Relaxed structures from a DFT study of CH2ICH adsorbed on Ru(0001)

They can include metastable forms and reference structures, such as a clean host or a free molecule. Learned potentials proposed many of the starting structures, and made any amorphous part.

A slab (C2H3IRu64), relaxed in rev-vdW-DF2 with the first 32 atoms held:
70
Lattice="10.8425 0 0 -5.4212 9.3898 0 0 0 22.5" pbc="T T F"
Ru 0 1.565 6
Ru 2.711 1.565 6
Ru 5.421 1.565 6
Ru 8.132 1.565 6
Ru -1.355 3.912 6
Ru 1.355 3.912 6
Ru 4.066 3.912 6
Ru 6.777 3.912 6
Ru -2.711 6.26 6
Ru 0 6.26 6
Ru 2.711 6.26 6
Ru 5.421 6.26 6
Ru -4.066 8.607 6
Ru -1.355 8.607 6
Ru 1.355 8.607 6
Ru 4.066 8.607 6
Ru 1.355 0.783 8.138
Ru 4.066 0.783 8.138
Ru 6.777 0.783 8.138
Ru 9.487 0.783 8.138
Ru 0 3.13 8.138
Ru 2.711 3.13 8.138
Ru 5.421 3.13 8.138
Ru 8.132 3.13 8.138
Ru -1.355 5.477 8.138
Ru 1.355 5.477 8.138
Ru 4.066 5.477 8.138
Ru 6.777 5.477 8.138
Ru -2.711 7.825 8.138
Ru 0 7.825 8.138
Ru 2.711 7.825 8.138
Ru 5.421 7.825 8.138
Ru 2.708 6.262 10.236
Ru 0.007 1.561 10.267
Ru 2.723 1.554 10.277
Ru 5.428 1.56 10.269
Ru 8.139 1.558 10.275
Ru -1.345 3.91 10.276
Ru 1.364 3.913 10.257
Ru 4.077 3.91 10.283
Ru 6.784 3.908 10.268
Ru -2.703 6.257 10.269
Ru 0.01 6.251 10.272
Ru 5.429 6.252 10.283
Ru -4.051 8.602 10.277
Ru -1.366 8.614 10.258
Ru 1.368 8.604 10.272
Ru 4.069 8.6 10.257
Ru 1.353 0.784 12.331
Ru 4.058 0.802 12.331
Ru 6.805 0.798 12.335
Ru 9.48 0.751 12.331
Ru 2.718 3.088 12.327
Ru 5.432 3.118 12.334
Ru 8.132 3.13 12.333
Ru 0.024 3.152 12.331
Ru -1.355 5.446 12.335
Ru 6.792 5.474 12.334
Ru -2.731 7.822 12.331
Ru 5.461 7.839 12.327
Ru 1.328 5.435 12.387
Ru 4.072 5.474 12.367
Ru -0.006 7.828 12.358
Ru 2.734 7.87 12.387
C 2.585 6.333 13.79
H 3.597 5.749 14.12
I 0.13 7.748 15.014
C 2.076 6.626 15.17
H 1.805 5.734 15.754
H 2.712 7.309 15.754

A slab (C2H3IRu64), relaxed in rev-vdW-DF2 with the first 32 atoms held:
70
Lattice="10.8425 0 0 -5.4212 9.3898 0 0 0 22.5" pbc="T T F"
Ru 0 1.565 6
Ru 2.711 1.565 6
Ru 5.421 1.565 6
Ru 8.132 1.565 6
Ru -1.355 3.912 6
Ru 1.355 3.912 6
Ru 4.066 3.912 6
Ru 6.777 3.912 6
Ru -2.711 6.26 6
Ru 0 6.26 6
Ru 2.711 6.26 6
Ru 5.421 6.26 6
Ru -4.066 8.607 6
Ru -1.355 8.607 6
Ru 1.355 8.607 6
Ru 4.066 8.607 6
Ru 1.355 0.783 8.138
Ru 4.066 0.783 8.138
Ru 6.777 0.783 8.138
Ru 9.487 0.783 8.138
Ru 0 3.13 8.138
Ru 2.711 3.13 8.138
Ru 5.421 3.13 8.138
Ru 8.132 3.13 8.138
Ru -1.355 5.477 8.138
Ru 1.355 5.477 8.138
Ru 4.066 5.477 8.138
Ru 6.777 5.477 8.138
Ru -2.711 7.825 8.138
Ru 0 7.825 8.138
Ru 2.711 7.825 8.138
Ru 5.421 7.825 8.138
Ru 2.716 6.247 10.237
Ru 0.01 1.572 10.276
Ru 2.716 1.563 10.275
Ru 5.412 1.578 10.26
Ru 8.141 1.568 10.261
Ru -1.346 3.901 10.273
Ru 1.359 3.913 10.276
Ru 4.074 3.912 10.276
Ru 6.785 3.909 10.277
Ru -2.701 6.253 10.26
Ru 0.016 6.256 10.265
Ru 5.418 6.259 10.273
Ru -4.062 8.606 10.26
Ru -1.337 8.607 10.262
Ru 1.367 8.585 10.265
Ru 4.066 8.601 10.282
Ru 4.091 0.811 12.314
Ru 6.734 0.774 12.34
Ru 2.724 3.142 12.331
Ru 0.013 3.161 12.334
Ru 5.415 3.151 12.326
Ru 8.136 3.179 12.332
Ru 6.779 5.445 12.319
Ru -1.349 5.463 12.32
Ru 1.359 5.496 12.336
Ru 4.05 5.488 12.323
Ru -2.667 7.811 12.328
Ru -0.014 7.783 12.322
Ru 1.362 0.799 12.353
Ru 9.473 0.82 12.397
Ru 5.443 7.804 12.361
Ru 2.699 7.854 12.421
C 2.642 9.326 13.841
H 7 0.434 14.12
C 9.058 0.577 14.617
I -3.883 8.553 14.571
H 9.879 -0.001 15.036
H 8.803 1.49 15.166

A slab (C2H3IRu64), relaxed in rev-vdW-DF2 with the first 32 atoms held:
70
Lattice="10.8425 0 0 -5.4212 9.3898 0 0 0 22.5" pbc="T T F"
Ru 0 1.565 6
Ru 2.711 1.565 6
Ru 5.421 1.565 6
Ru 8.132 1.565 6
Ru -1.355 3.912 6
Ru 1.355 3.912 6
Ru 4.066 3.912 6
Ru 6.777 3.912 6
Ru -2.711 6.26 6
Ru 0 6.26 6
Ru 2.711 6.26 6
Ru 5.421 6.26 6
Ru -4.066 8.607 6
Ru -1.355 8.607 6
Ru 1.355 8.607 6
Ru 4.066 8.607 6
Ru 1.355 0.783 8.138
Ru 4.066 0.783 8.138
Ru 6.777 0.783 8.138
Ru 9.487 0.783 8.138
Ru 0 3.13 8.138
Ru 2.711 3.13 8.138
Ru 5.421 3.13 8.138
Ru 8.132 3.13 8.138
Ru -1.355 5.477 8.138
Ru 1.355 5.477 8.138
Ru 4.066 5.477 8.138
Ru 6.777 5.477 8.138
Ru -2.711 7.825 8.138
Ru 0 7.825 8.138
Ru 2.711 7.825 8.138
Ru 5.421 7.825 8.138
Ru 2.713 6.246 10.238
Ru 0.023 1.578 10.261
Ru 2.718 1.562 10.274
Ru 5.425 1.571 10.276
Ru 8.136 1.569 10.259
Ru -1.349 3.908 10.275
Ru 1.362 3.912 10.277
Ru 4.077 3.912 10.277
Ru 6.782 3.902 10.276
Ru -2.709 6.253 10.261
Ru 0.017 6.26 10.272
Ru 5.419 6.256 10.265
Ru -4.071 8.606 10.261
Ru -1.346 8.605 10.261
Ru 1.368 8.6 10.284
Ru 4.071 8.586 10.264
Ru 1.34 0.809 12.314
Ru 9.534 0.778 12.337
Ru 2.706 3.14 12.331
Ru 0.018 3.153 12.328
Ru 5.415 3.158 12.335
Ru 8.141 3.178 12.332
Ru -1.355 5.445 12.319
Ru 1.375 5.488 12.325
Ru 4.065 5.496 12.334
Ru 6.768 5.461 12.322
Ru -2.747 7.81 12.327
Ru 5.439 7.787 12.321
Ru 4.066 0.799 12.354
Ru 6.801 0.821 12.399
Ru -0.016 7.801 12.364
Ru 2.737 7.856 12.418
C 2.784 9.323 13.844
H 9.266 0.431 14.121
C 7.211 0.573 14.62
I -1.527 8.546 14.571
H 0.966 9.389 15.039
H 7.466 1.486 15.169
